Relaxed point defects in Tl3PO4 (P63)

Each is one defect in a periodic cell, named by the atoms that it adds and removes. Nearby atoms may have rearranged, and its site needn't be the most stable one. Unless it was free, the lattice is the bulk crystal's, which may come from another functional.

One interstitial H atom (HO24P6Tl18, charge +1), loosely relaxed in r2SCAN+rVV10:
49
Lattice="8.2262 0 -5.0785 -4.1131 7.1241 -5.0785 4.1131 7.1241 5.0785" pbc="T T T"
Tl 2.335 5.343 -6.376
Tl 3.526 9.601 -6.338
Tl 6.542 6.256 -6.151
O 8.085 9.585 -4.982
O 4.195 2.398 -4.791
O -0.128 9.462 -4.767
O 8.313 6.048 -4.384
O 1.387 4.386 -4.254
O -0.381 6.198 -4.304
O 3.101 10.91 -4.281
O 5.579 11.441 -4.255
O 7.208 3.805 -4.232
Tl 8.907 11.751 -3.908
P -0.036 4.779 -3.805
Tl 1.549 7.836 -3.83
Tl -2.165 8.265 -3.811
Tl 5.965 8.979 -3.83
P 4.182 11.893 -3.788
Tl 5.79 0.769 -3.742
Tl 4.743 4.609 -3.711
P 8.319 4.695 -3.684
O -0.056 4.765 -2.239
O 8.255 4.828 -2.154
O 4.158 11.891 -2.223
O -0.151 8.178 -1.995
O -1.414 10.354 -1.953
O 1.106 10.377 -1.924
O 4.345 0.952 -1.757
O 2.756 2.924 -1.815
O 8.5 8.088 -1.789
O 9.354 10.464 -1.813
O 6.856 10 -1.708
O 5.248 3.308 -1.639
P -0.141 9.621 -1.456
Tl 2.482 13.54 -1.493
Tl 3.458 9.604 -1.361
Tl -0.614 2.474 -1.28
Tl 2.226 5.357 -1.327
Tl 6.592 6.53 -1.252
P 8.258 9.524 -1.273
P 4.076 2.381 -1.239
Tl 10.497 5.65 -1.12
O 8.001 6.2 0.8
O 3.036 10.888 0.759
O 1.493 4.01 1.075
Tl 4.85 4.633 1.112
Tl 1.667 7.995 1.2
Tl 5.948 9.033 1.169
H 2.069 3.691 1.919

One interstitial H atom (HO24P6Tl18, charge -1), relaxed in r2SCAN+rVV10:
49
Lattice="8.2262 0 -5.0785 -4.1131 7.1241 -5.0785 4.1131 7.1241 5.0785" pbc="T T T"
O 6.732 10.055 -6.861
Tl 2.267 5.282 -6.368
Tl 3.479 9.544 -6.422
Tl 6.538 6.431 -6.263
O -0.08 9.494 -4.76
O 8.109 9.586 -4.801
O 4.091 2.391 -4.696
O 6.789 4.018 -4.286
O 1.313 4.271 -4.252
O -0.325 6.2 -4.279
O 8.143 6.15 -4.345
O 3.309 10.692 -4.245
O 5.699 11.455 -3.992
Tl 5.735 0.631 -3.853
P 8.11 4.687 -3.859
Tl 8.798 11.825 -3.856
P -0.071 4.762 -3.785
Tl 1.575 7.798 -3.814
Tl -2.277 8.751 -3.775
Tl 5.911 8.954 -3.805
Tl 4.503 4.698 -3.67
P 4.23 11.797 -3.71
O 8.243 4.677 -2.308
O -0.102 4.764 -2.226
O 4.05 11.866 -2.15
O 2.739 2.883 -1.785
O 0.161 8.151 -1.782
O 0.993 10.547 -1.76
O 4.356 0.929 -1.73
O 5.227 3.306 -1.687
O 9.196 10.49 -1.734
O 8.507 8.057 -1.647
O 6.741 9.879 -1.614
Tl 10.565 5.452 -1.413
Tl 6.643 6.395 -1.31
P -0.114 9.585 -1.279
Tl 3.329 9.597 -1.308
Tl 2.428 13.576 -1.33
P 4.083 2.368 -1.242
Tl -0.708 2.553 -1.195
P 8.17 9.491 -1.18
Tl 2.197 5.367 -1.027
O 1.015 3.869 0.565
O 7.974 6.055 0.79
O 2.939 10.944 0.777
Tl 4.883 4.714 1.129
Tl 5.883 8.968 1.238
Tl 1.734 7.942 1.305
H 2.788 5.694 1.441

One interstitial H atom (HO24P6Tl18, atomic moments summing to 0.4 μB), loosely relaxed in r2SCAN+rVV10:
49
Lattice="8.2262 0 -5.0785 -4.1131 7.1241 -5.0785 4.1131 7.1241 5.0785" pbc="T T T"
Tl 2.314 5.363 -6.384
Tl 3.578 9.564 -6.294
Tl 6.544 6.227 -6.177
O 8.066 9.562 -4.986
O 4.206 2.404 -4.806
O -0.128 9.475 -4.761
O 8.329 6.049 -4.384
O 1.406 4.348 -4.285
O -0.362 6.16 -4.303
O 3.076 10.952 -4.266
O 5.564 11.441 -4.261
O 7.196 3.823 -4.23
Tl -2.223 8.258 -3.851
Tl 8.935 11.736 -3.95
P -0.008 4.745 -3.811
Tl 1.542 7.822 -3.825
Tl 5.935 8.981 -3.845
P 4.177 11.914 -3.78
Tl 5.823 0.803 -3.691
Tl 4.731 4.611 -3.689
P 8.317 4.7 -3.679
O -0.007 4.727 -2.244
O 8.253 4.837 -2.151
O 4.175 11.906 -2.213
O -0.197 8.167 -2.006
O 1.088 10.347 -1.93
O -1.432 10.362 -1.94
O 4.314 0.95 -1.751
O 2.756 2.937 -1.816
O 8.506 8.095 -1.804
O 9.355 10.474 -1.827
O 5.252 3.29 -1.653
O 6.861 10.001 -1.72
P -0.168 9.606 -1.462
Tl 2.427 13.578 -1.52
Tl 3.45 9.605 -1.4
Tl -0.598 2.478 -1.263
Tl 2.292 5.388 -1.293
P 8.263 9.529 -1.288
P 4.072 2.384 -1.231
Tl 6.599 6.521 -1.24
Tl 10.516 5.69 -1.1
O 8.025 6.228 0.812
O 3.06 10.849 0.768
O 1.477 3.993 1.083
Tl 4.795 4.704 1.145
Tl 1.686 7.988 1.191
Tl 5.985 9.011 1.18
H 2.049 3.682 1.931
